Relaxed structures from a DFT study of a free-standing (100) film of 6 cation layers cut from antipolar orthorhombic (Pbca) ZrO2; indexed on a 10.1 × 5.3 × 5.1 Å cell, with 2 NH3 taken up on each face per 27 Å² cell

They can include metastable forms, forms that only their symmetry keeps from distorting, and reference structures, such as a clean host or a free molecule. Many lattices were held, and may come from another functional. Learned potentials proposed many of the starting structures, and made any amorphous part.

A film (12 H, 4 N, 24 O and 12 Zr atoms), relaxed in r2SCAN+rVV10:
52
Lattice="5.0853 0 0 0 5.2627 0 0 0 32" pbc="T T F"
H 1.729 0.127 7.011
H 4.272 2.503 7.011
H 4.793 1.078 7.731
H 2.25 1.552 7.73
N 2.166 0.541 7.823
N 4.709 2.089 7.824
H 3.088 0.098 7.967
H 0.546 2.532 7.967
O 2.022 3.329 8.851
O 4.564 4.565 8.851
Zr 3.776 2.929 9.835
Zr 1.234 4.963 9.835
O 2.541 1.218 10.697
O 5.084 1.412 10.697
O 0.005 3.915 11.258
O 2.547 3.978 11.258
Zr 3.824 0.213 12.127
Zr 1.281 2.417 12.127
O 0.654 0.656 13.074
O 3.197 1.973 13.074
O 0.668 3.279 13.896
O 3.211 4.614 13.896
Zr 3.834 2.82 14.839
Zr 1.291 5.074 14.839
O 5.077 1.255 15.768
O 2.535 1.375 15.768
O 2.554 3.886 16.231
O 0.011 4.007 16.231
Zr 3.797 0.188 17.161
Zr 1.254 2.442 17.161
O 1.878 0.648 18.104
O 4.421 1.982 18.103
O 1.892 3.288 18.925
O 4.435 4.605 18.925
Zr 3.807 2.844 19.872
Zr 1.265 5.048 19.872
O 2.541 1.283 20.741
O 5.084 1.346 20.741
O 0.005 3.849 21.302
O 2.547 4.043 21.303
Zr 3.856 0.297 22.164
Zr 1.313 2.332 22.164
O 0.525 0.696 23.148
O 3.067 1.933 23.148
H 4.544 2.729 24.032
H 2.002 5.164 24.033
N 0.381 3.172 24.176
N 2.924 4.72 24.177
H 2.839 3.709 24.27
H 0.297 4.183 24.269
H 0.818 2.758 24.989
H 3.361 5.135 24.989
